Relaxed structures from a DFT study of an adlayer of CH3CH(CH3)O on Si-terminated C49-TiSi2(021) (axes a < c < b)

They can include metastable forms and reference structures, such as a clean host or a free molecule. Learned potentials proposed many of the starting structures, and made any amorphous part.

A slab (C30H70O10Si60Ti30), relaxed in rev-vdW-DF2 with the first 50 atoms held:
200
Lattice="11.7086 0 0 -1.6479 11.592 0 0 0 27.5" pbc="T T F"
Si 1.822 2.099 6
Si 10.859 4.418 6
Si 8.188 6.736 6
Si 5.517 9.055 6
Si 2.845 11.373 6
Si 8.806 2.053 6.371
Si 6.135 4.371 6.371
Si 3.464 6.689 6.371
Si 0.793 9.008 6.371
Si 9.83 11.326 6.371
Ti 7.108 0.096 7.026
Ti 4.437 2.414 7.026
Ti 1.766 4.732 7.026
Ti -0.906 7.051 7.026
Ti 8.132 9.369 7.026
Ti 11.299 2.226 7.299
Ti 8.627 4.544 7.299
Ti 5.956 6.863 7.299
Ti 3.285 9.181 7.299
Ti 0.614 11.499 7.299
Si 9.6 0.269 7.954
Si 6.929 2.587 7.954
Si 4.258 4.906 7.954
Si 1.586 7.224 7.954
Si -1.085 9.543 7.954
Si 4.876 0.222 8.325
Si 2.205 2.541 8.325
Si -0.466 4.859 8.325
Si 8.571 7.177 8.325
Si 5.9 9.496 8.325
Si 0.732 0.844 9.162
Si 9.77 3.162 9.162
Si 7.098 5.481 9.162
Si 4.427 7.799 9.162
Si 1.756 10.117 9.162
Si 7.717 0.797 9.533
Si 5.045 3.115 9.533
Si 2.374 5.434 9.533
Si -0.297 7.752 9.533
Si 8.74 10.07 9.533
Ti 3.347 1.158 10.188
Ti 0.676 3.477 10.188
Ti 9.713 5.795 10.188
Ti 7.042 8.114 10.188
Ti 4.371 10.432 10.188
Ti 10.209 0.97 10.46
Ti 7.538 3.289 10.46
Ti 4.866 5.607 10.46
Ti 2.195 7.926 10.46
Ti -0.476 10.244 10.46
Si 5.848 1.338 11.181
Si 3.18 3.664 11.186
Si 0.508 5.98 11.181
Si 9.541 8.295 11.182
Si 6.874 10.613 11.179
Si 1.094 1.265 11.455
Si 10.134 3.58 11.451
Si 7.453 5.903 11.457
Si 4.782 8.222 11.459
Si 2.113 10.55 11.452
Si 8.685 1.889 12.326
Si 6.007 4.202 12.323
Si 3.34 6.537 12.341
Si 0.659 8.851 12.32
Si 9.709 11.162 12.323
Si 3.897 1.824 12.941
Si 1.231 4.133 12.927
Si 10.263 6.441 12.929
Si 7.584 8.751 12.93
Si 4.926 11.082 12.928
Ti 11.186 2.111 13.194
Ti 8.519 4.42 13.177
Ti 5.834 6.74 13.206
Ti 3.142 9.083 13.187
Ti 0.505 11.389 13.197
Ti 6.555 2.083 13.642
Ti 10.245 9.049 13.648
Ti 7.594 11.377 13.642
Ti 3.906 4.446 13.668
Ti 1.218 6.755 13.654
Si 1.764 2.143 14.291
Si 10.794 4.445 14.281
Si 8.119 6.75 14.287
Si 5.415 9.081 14.27
Si 2.812 11.444 14.288
Si 9.088 2.284 14.827
Si 6.453 4.576 14.788
Si 1.039 9.244 14.799
Si -1.601 11.559 14.8
Si 3.756 6.996 14.863
H 4.158 3.085 15.243
H 1.46 5.304 15.19
H 10.453 7.627 15.224
H 7.807 9.896 15.175
H 6.912 0.744 15.339
H 5.893 2.262 15.683
H 3.343 4.646 15.841
H 0.711 6.901 15.791
H 9.683 9.214 15.811
O 5.272 9.687 15.844
H 7.129 11.518 15.794
O 4.287 0.32 15.905
O 1.632 2.66 15.894
O 10.675 4.978 15.881
O 7.949 7.201 15.917
C 6.402 1.369 16.102
C 3.77 3.66 16.117
C 1.124 5.904 16.065
C 10.089 8.22 16.095
C 7.479 10.493 16.055
O -0.012 0.165 16.491
O 9.032 2.449 16.521
O 6.562 4.292 16.453
O 0.977 9.464 16.49
O 3.736 7.273 16.571
H 4.646 3.837 16.74
H 2.014 6.079 16.663
H -0.736 8.392 16.703
C 6.38 9.741 16.73
H 8.362 10.61 16.677
C 5.385 0.523 16.798
H 7.172 1.778 16.753
C 2.74 2.803 16.781
C 0.079 5.095 16.766
C 9.066 7.383 16.792
H 3.167 1.812 16.911
H 0.48 4.094 16.907
H 9.522 6.409 16.935
H 6.742 8.719 16.864
H 4.169 11.135 16.974
H 8.95 4.803 17.17
H 2.537 0.078 17.304
H -0.108 2.37 17.275
H 9.822 0.77 17.382
H 1.753 7.807 17.4
H 3.524 9.411 17.354
H -0.889 10.082 17.371
H 4.537 5.648 17.503
H 6.648 5.984 17.564
C 9.59 1.788 17.685
C 6.868 4.927 17.697
C 1.5 8.827 17.678
C -1.129 11.098 17.667
C 4.162 6.631 17.796
H 6.069 7.649 17.848
H 6.047 11.466 17.973
C 1.777 0.215 18.077
C 5.006 1.15 18.139
H 4.97 2.237 18.072
C 10.862 2.487 18.071
C 2.376 3.391 18.138
H 2.292 4.471 18.072
C 8.319 4.766 18.056
C -0.282 5.691 18.12
H -0.315 6.779 18.08
H 8.457 9.005 18.118
C 2.744 9.552 18.104
C 6.037 10.381 18.065
H 1.541 1.265 18.208
H 10.634 3.535 18.247
C 8.675 7.938 18.152
H 2.498 10.603 18.221
H 5.063 10.082 18.448
H 4.054 0.802 18.546
H 8.48 3.806 18.524
H 10.473 5.336 18.503
H 2.093 6.205 18.539
C 5.251 7.402 18.514
H 1.447 3.007 18.564
H 7.816 7.418 18.581
H 8.593 10.861 18.644
H 7.611 1.75 18.707
H -0.495 8.614 18.655
H 3.184 3.163 18.849
H 4.991 4.372 18.781
H 8.594 5.533 18.792
H 6.784 10.093 18.819
H 5.783 0.885 18.873
C 8.681 1.723 18.934
C 6.081 4.336 18.873
H 0.474 5.399 18.861
C 3.091 6.451 18.891
H 9.511 7.793 18.851
H 4.851 8.32 18.943
C 0.556 8.783 18.894
C 9.642 11.038 18.884
H 11.264 2.087 19.009
H 6.378 3.295 19.034
H 0.504 11.44 19.041
H 3.09 9.195 19.083
H 5.634 6.802 19.349
H 11.346 0.352 19.496
H 8.885 0.785 19.467
H 3.006 7.35 19.51
H 0.881 7.956 19.541
H 0.62 9.696 19.494
H 9.976 10.207 19.521
H 8.897 2.528 19.648
H 3.421 5.641 19.557
H 6.36 4.885 19.786
